Relaxed structures: R-3m Bi(0001) on Pnma GeSe(100)

2 cells of Bi(0001) on 2 of GeSe(100), with [1-210] along [001]; the film is strained by +1.1% and −3.4% in the plane and +2.1% along its normal. The learned potential PET-MAD placed the film on the substrate, for up to three pairs of terminations. DFT then relaxed up to 6 Å on each side of the interface, with the rest of the substrate held and the rest of the film rigid, and the same atoms of each slab alone.

The interface (Bi12Ge20Se20), relaxed in r2SCAN+rVV10:
52
Lattice="0 4.5711 0 -7.5709 0 0 0 0 51.2" pbc="T T F"
Ge -4.737 2.819 6.67
Ge -0.952 2.819 6.67
Se -6.628 4.536 6.881
Se -2.842 4.536 6.881
Se -4.734 2.262 9.142
Se -0.948 2.262 9.142
Ge -6.627 0.552 9.358
Ge -2.841 0.552 9.358
Ge -4.732 4.04 12.186
Ge -0.946 4.04 12.186
Se -6.625 2.337 12.454
Se -2.839 2.337 12.454
Se -4.732 0.052 14.682
Se -0.946 0.052 14.682
Ge -6.625 1.754 14.95
Ge -2.839 1.754 14.95
Ge -4.732 2.817 17.638
Ge -0.946 2.817 17.638
Se -6.625 4.519 17.906
Se -2.839 4.519 17.906
Se -4.732 2.234 20.134
Se -0.946 2.234 20.134
Ge -6.625 0.531 20.402
Ge -2.839 0.531 20.402
Ge -4.732 4.04 23.09
Ge -0.946 4.04 23.09
Se -6.625 2.337 23.358
Se -2.839 2.337 23.358
Se -4.732 0.052 25.586
Se -0.946 0.052 25.586
Ge -6.625 1.754 25.854
Ge -2.839 1.754 25.854
Ge -4.74 2.836 28.674
Ge -0.962 2.839 28.678
Se -2.849 4.555 28.844
Se -6.635 4.554 28.903
Se -4.728 2.288 31.189
Se -0.97 2.281 31.195
Ge -2.851 0.538 31.362
Ge -6.63 0.577 31.375
Bi -6.945 3.39 34.472
Bi -3.173 1.135 34.552
Bi -0.59 1.097 36.153
Bi -4.424 3.425 36.181
Bi -5.573 1.103 38.678
Bi -1.786 3.393 38.674
Bi -3.017 1.107 40.317
Bi -6.802 3.392 40.317
Bi -0.414 1.102 42.898
Bi -4.199 3.388 42.898
Bi -5.418 1.101 44.525
Bi -1.633 3.387 44.525

The strained slab of R-3m Bi(0001) alone (Bi12), relaxed in r2SCAN+rVV10:
12
Lattice="0 4.5711 0 -7.5709 0 0 0 0 23.04" pbc="T T F"
Bi -3.174 1.102 6.507
Bi -6.96 3.388 6.507
Bi -0.617 1.102 8.152
Bi -4.403 3.388 8.152
Bi -5.582 1.097 10.683
Bi -1.797 3.382 10.683
Bi -3.023 1.097 12.319
Bi -6.808 3.382 12.319
Bi -0.42 1.093 14.899
Bi -4.206 3.378 14.899
Bi -5.425 1.092 16.527
Bi -1.639 3.377 16.527
